Relaxed structures from a DFT study of octafluorocyclobutane adsorbed on bare α-quartz SiO2(0001), closed by siloxane bridges

They can include metastable forms and reference structures, such as a clean host or a free molecule. Learned potentials proposed many of the starting structures, and made any amorphous part.

A slab (C4F8H14O77Si35), relaxed in r2SCAN+rVV10 with the first 56 atoms held:
138
Lattice="12.8783 0 0 -6.4392 11.153 0 0 0 29" pbc="T T F"
O 4.898 0.035 5
H 0.004 0.703 5.009
O 0.299 1.628 5
H 8.283 2.296 5.009
O 8.578 3.221 5
H 3.683 3.89 5.009
O 3.978 4.815 5
H -0.916 5.483 5.009
O -0.621 6.408 5
H 7.363 7.076 5.009
O 7.658 8.001 5
H 2.764 8.669 5.009
O 3.058 9.595 5
H -1.836 10.263 5.009
H 6.634 0.006 5.192
H 2.035 1.599 5.192
H 10.314 3.192 5.192
H 5.714 4.786 5.192
H 1.115 6.379 5.192
H -3.485 7.972 5.192
H 4.794 9.565 5.192
O 7.541 0.274 5.441
O 2.942 1.867 5.441
O -1.658 3.46 5.441
O 6.621 5.053 5.441
O 2.022 6.647 5.441
O -2.578 8.24 5.441
O 5.701 9.833 5.441
Si 4.106 0.968 6.098
Si -0.493 2.562 6.098
Si 7.786 4.155 6.098
Si 3.187 5.748 6.098
Si -1.413 7.341 6.098
Si 6.866 8.935 6.098
Si 2.267 10.528 6.098
O 9.677 0.513 6.697
O 5.077 2.107 6.697
O 0.478 3.7 6.697
O 8.757 5.293 6.697
O 4.157 6.887 6.697
O -0.442 8.48 6.697
O -5.042 10.073 6.697
O -0.869 1.538 7.291
O 7.41 3.131 7.291
O 2.81 4.724 7.291
O -1.789 6.317 7.291
O 6.49 7.911 7.291
O 1.891 9.504 7.291
O -2.709 11.097 7.291
Si 10.744 0.739 7.89
Si 6.144 2.333 7.89
Si 1.545 3.926 7.89
Si -3.054 5.519 7.89
Si 5.224 7.113 7.89
Si 0.625 8.706 7.89
Si -3.974 10.299 7.89
O 6.545 0.88 8.455
O 1.942 2.473 8.457
O 10.221 4.065 8.456
O 5.622 5.66 8.459
O 1.028 7.253 8.454
O -3.577 8.845 8.456
O 4.706 10.44 8.458
O 10.149 1.573 9.133
O 5.555 3.167 9.135
O 0.955 4.761 9.134
O -3.644 6.353 9.135
O 4.635 7.948 9.135
O 0.037 9.54 9.135
O -4.563 11.134 9.135
Si 1.861 1.481 9.719
Si 10.137 3.073 9.717
Si 5.541 4.668 9.72
Si 0.943 6.263 9.716
Si -3.659 7.854 9.719
Si 4.622 9.448 9.72
Si 0.024 11.041 9.717
O 7.705 0.244 10.689
O 0.551 1.584 10.671
O 3.103 1.841 10.689
O 8.826 3.179 10.668
O -1.497 3.425 10.685
O 4.229 4.771 10.671
O 6.783 5.023 10.692
O -0.371 6.374 10.662
O 2.186 6.617 10.688
O 7.907 7.958 10.669
O -2.416 8.212 10.688
O 3.309 9.553 10.67
O 5.865 9.804 10.692
O -1.29 11.146 10.664
Si 7.83 0.319 12.304
Si 0.505 1.432 12.295
Si 3.233 1.909 12.304
Si 8.785 3.027 12.293
Si -1.368 3.505 12.299
Si 4.185 4.618 12.296
Si 6.909 5.098 12.307
Si -0.414 6.215 12.286
Si 2.31 6.691 12.304
Si 7.865 7.806 12.294
Si -2.289 8.284 12.303
Si 3.266 9.399 12.295
Si 5.99 9.878 12.308
Si -1.333 10.99 12.289
O 8.86 1.476 12.709
O 4.263 3.065 12.709
O -0.335 4.663 12.691
O 7.941 6.255 12.71
O 3.341 7.847 12.709
O -1.255 9.439 12.705
O -5.856 11.034 12.712
O 3.754 0.487 12.844
O 6.374 0.598 12.932
O -0.841 2.089 12.853
O 1.777 2.193 12.937
O 7.439 3.682 12.857
O 10.057 3.785 12.932
O 2.837 5.273 12.854
O 5.455 5.376 12.938
O -1.762 6.867 12.851
O 0.856 6.971 12.932
O 6.519 8.461 12.857
O -3.742 8.564 12.935
O 1.919 10.056 12.855
O 4.536 10.157 12.937
F 0.415 3.6 15.275
F 3.254 1.752 15.463
F 0.59 1.446 15.647
F 3.05 3.929 15.622
C 1.023 2.664 16
C 2.592 2.747 16.054
C 2.527 2.669 17.622
C 0.973 2.883 17.555
F 0.625 4.137 17.872
F 2.847 1.451 18.076
F 0.236 2.013 18.242
F 3.216 3.601 18.278

A slab (C4F8H14O77Si35), relaxed in r2SCAN+rVV10 with the first 56 atoms held:
138
Lattice="12.8783 0 0 -6.4392 11.153 0 0 0 29" pbc="T T F"
O 4.898 0.035 5
H 0.004 0.703 5.009
O 0.299 1.628 5
H 8.283 2.296 5.009
O 8.578 3.221 5
H 3.683 3.89 5.009
O 3.978 4.815 5
H -0.916 5.483 5.009
O -0.621 6.408 5
H 7.363 7.076 5.009
O 7.658 8.001 5
H 2.764 8.669 5.009
O 3.058 9.595 5
H -1.836 10.263 5.009
H 6.634 0.006 5.192
H 2.035 1.599 5.192
H 10.314 3.192 5.192
H 5.714 4.786 5.192
H 1.115 6.379 5.192
H -3.485 7.972 5.192
H 4.794 9.565 5.192
O 7.541 0.274 5.441
O 2.942 1.867 5.441
O -1.658 3.46 5.441
O 6.621 5.053 5.441
O 2.022 6.647 5.441
O -2.578 8.24 5.441
O 5.701 9.833 5.441
Si 4.106 0.968 6.098
Si -0.493 2.562 6.098
Si 7.786 4.155 6.098
Si 3.187 5.748 6.098
Si -1.413 7.341 6.098
Si 6.866 8.935 6.098
Si 2.267 10.528 6.098
O 9.677 0.513 6.697
O 5.077 2.107 6.697
O 0.478 3.7 6.697
O 8.757 5.293 6.697
O 4.157 6.887 6.697
O -0.442 8.48 6.697
O -5.042 10.073 6.697
O -0.869 1.538 7.291
O 7.41 3.131 7.291
O 2.81 4.724 7.291
O -1.789 6.317 7.291
O 6.49 7.911 7.291
O 1.891 9.504 7.291
O -2.709 11.097 7.291
Si 10.744 0.739 7.89
Si 6.144 2.333 7.89
Si 1.545 3.926 7.89
Si -3.054 5.519 7.89
Si 5.224 7.113 7.89
Si 0.625 8.706 7.89
Si -3.974 10.299 7.89
O 6.541 0.879 8.456
O 1.946 2.474 8.457
O 10.223 4.065 8.454
O 5.623 5.661 8.458
O 1.025 7.253 8.456
O -3.577 8.846 8.458
O 4.709 10.44 8.455
O 10.155 1.573 9.135
O 5.555 3.168 9.134
O 0.95 4.76 9.132
O -3.644 6.354 9.135
O 4.636 7.948 9.135
O 0.034 9.54 9.134
O -4.563 11.134 9.134
Si 1.864 1.481 9.719
Si 10.141 3.075 9.717
Si 5.542 4.668 9.72
Si 0.939 6.26 9.717
Si -3.66 7.854 9.72
Si 4.623 9.449 9.717
Si 0.02 11.041 9.718
O 7.702 0.246 10.687
O 0.551 1.585 10.668
O 3.107 1.837 10.689
O 8.829 3.182 10.666
O -1.494 3.435 10.686
O 4.23 4.773 10.67
O 6.785 5.024 10.691
O -0.372 6.37 10.667
O 2.184 6.61 10.686
O 7.905 7.959 10.67
O -2.418 8.211 10.691
O 3.306 9.556 10.66
O 5.862 9.805 10.693
O -1.292 11.145 10.669
Si 7.829 0.318 12.303
Si 0.508 1.436 12.293
Si 3.232 1.912 12.305
Si 8.787 3.026 12.29
Si -1.367 3.51 12.301
Si 4.187 4.62 12.295
Si 6.911 5.099 12.306
Si -0.413 6.218 12.292
Si 2.312 6.69 12.3
Si 7.861 7.809 12.295
Si -2.292 8.287 12.306
Si 3.261 9.398 12.283
Si 5.986 9.882 12.308
Si -1.333 10.993 12.295
O 8.864 1.474 12.7
O 4.264 3.068 12.709
O -0.337 4.667 12.706
O 7.939 6.258 12.711
O 3.348 7.846 12.693
O -1.259 9.442 12.71
O -5.862 11.039 12.714
O -0.838 2.095 12.848
O 1.914 10.05 12.845
O 3.759 0.496 12.856
O 6.377 0.599 12.935
O 1.778 2.193 12.934
O 7.441 3.682 12.855
O 10.057 3.785 12.933
O 2.84 5.275 12.856
O 5.457 5.377 12.937
O -1.76 6.871 12.856
O 0.86 6.975 12.931
O 6.514 8.466 12.858
O -3.746 8.567 12.936
O 4.527 10.166 12.929
F 10.699 1.206 15.196
F 8.724 0.314 15.538
F 3.509 9.076 15.488
F 5.47 10.022 15.763
C 10.004 0.351 15.938
C 4.172 10.062 16.093
C 10.119 0.546 17.492
C 3.966 10.163 17.647
F 11.184 1.288 17.823
F 2.879 9.492 18.049
F 9.03 1.003 18.106
F 5.015 9.836 18.398

A slab (C4F8H14O77Si35), relaxed in r2SCAN+rVV10 with the first 56 atoms held:
138
Lattice="12.8783 0 0 -6.4392 11.153 0 0 0 29" pbc="T T F"
O 4.898 0.035 5
H 0.004 0.703 5.009
O 0.299 1.628 5
H 8.283 2.296 5.009
O 8.578 3.221 5
H 3.683 3.89 5.009
O 3.978 4.815 5
H -0.916 5.483 5.009
O -0.621 6.408 5
H 7.363 7.076 5.009
O 7.658 8.001 5
H 2.764 8.669 5.009
O 3.058 9.595 5
H -1.836 10.263 5.009
H 6.634 0.006 5.192
H 2.035 1.599 5.192
H 10.314 3.192 5.192
H 5.714 4.786 5.192
H 1.115 6.379 5.192
H -3.485 7.972 5.192
H 4.794 9.565 5.192
O 7.541 0.274 5.441
O 2.942 1.867 5.441
O -1.658 3.46 5.441
O 6.621 5.053 5.441
O 2.022 6.647 5.441
O -2.578 8.24 5.441
O 5.701 9.833 5.441
Si 4.106 0.968 6.098
Si -0.493 2.562 6.098
Si 7.786 4.155 6.098
Si 3.187 5.748 6.098
Si -1.413 7.341 6.098
Si 6.866 8.935 6.098
Si 2.267 10.528 6.098
O 9.677 0.513 6.697
O 5.077 2.107 6.697
O 0.478 3.7 6.697
O 8.757 5.293 6.697
O 4.157 6.887 6.697
O -0.442 8.48 6.697
O -5.042 10.073 6.697
O -0.869 1.538 7.291
O 7.41 3.131 7.291
O 2.81 4.724 7.291
O -1.789 6.317 7.291
O 6.49 7.911 7.291
O 1.891 9.504 7.291
O -2.709 11.097 7.291
Si 10.744 0.739 7.89
Si 6.144 2.333 7.89
Si 1.545 3.926 7.89
Si -3.054 5.519 7.89
Si 5.224 7.113 7.89
Si 0.625 8.706 7.89
Si -3.974 10.299 7.89
O 6.544 0.881 8.458
O 1.946 2.474 8.457
O 10.223 4.066 8.457
O 5.625 5.661 8.457
O 1.025 7.252 8.454
O -3.578 8.845 8.453
O 4.708 10.44 8.455
O 10.152 1.573 9.134
O 5.554 3.168 9.134
O 0.951 4.759 9.132
O -3.643 6.354 9.134
O 4.633 7.948 9.134
O 0.036 9.541 9.135
O -4.563 11.134 9.135
Si 1.863 1.481 9.719
Si 10.14 3.073 9.719
Si 5.543 4.668 9.719
Si 0.94 6.26 9.715
Si -3.659 7.855 9.716
Si 4.622 9.449 9.717
Si 0.022 11.041 9.72
O 7.704 0.244 10.692
O 0.551 1.586 10.669
O 3.106 1.836 10.691
O 8.828 3.178 10.67
O -1.495 3.427 10.689
O 4.23 4.773 10.668
O 6.786 5.023 10.69
O -0.373 6.367 10.662
O 2.184 6.612 10.685
O 7.908 7.958 10.667
O -2.415 8.22 10.683
O 3.309 9.562 10.663
O 5.866 9.802 10.689
O -1.289 11.147 10.67
Si 7.831 0.317 12.307
Si 0.508 1.433 12.294
Si 3.232 1.912 12.306
Si 8.787 3.025 12.295
Si -1.367 3.504 12.304
Si 4.188 4.62 12.293
Si 6.912 5.098 12.305
Si -0.415 6.213 12.287
Si 2.312 6.69 12.299
Si 7.866 7.806 12.293
Si -2.289 8.287 12.298
Si 3.267 9.4 12.288
Si 5.991 9.878 12.304
Si -1.332 10.993 12.295
O 8.862 1.474 12.711
O 4.263 3.069 12.709
O -0.336 4.662 12.703
O 7.943 6.255 12.709
O 3.348 7.847 12.69
O -1.256 9.441 12.708
O -5.856 11.035 12.709
O -1.766 6.867 12.838
O 3.761 0.496 12.857
O 6.378 0.596 12.939
O -0.838 2.089 12.857
O 1.778 2.191 12.937
O 7.44 3.682 12.856
O 10.057 3.784 12.936
O 2.84 5.275 12.852
O 5.458 5.378 12.935
O 0.856 6.97 12.929
O 6.52 8.462 12.855
O -3.742 8.566 12.932
O 1.921 10.052 12.856
O 4.537 10.157 12.933
F 1.291 5.075 15.422
F 0.209 8.585 15.375
F -1.082 6.259 15.533
F 2.594 7.397 15.457
C 1.097 5.785 16.537
C 1.832 7.178 16.533
C 0.44 7.913 16.506
C -0.292 6.521 16.578
F 1.353 5.036 17.61
F 2.534 7.41 17.645
F 0.22 8.699 17.562
F -0.962 6.331 17.718
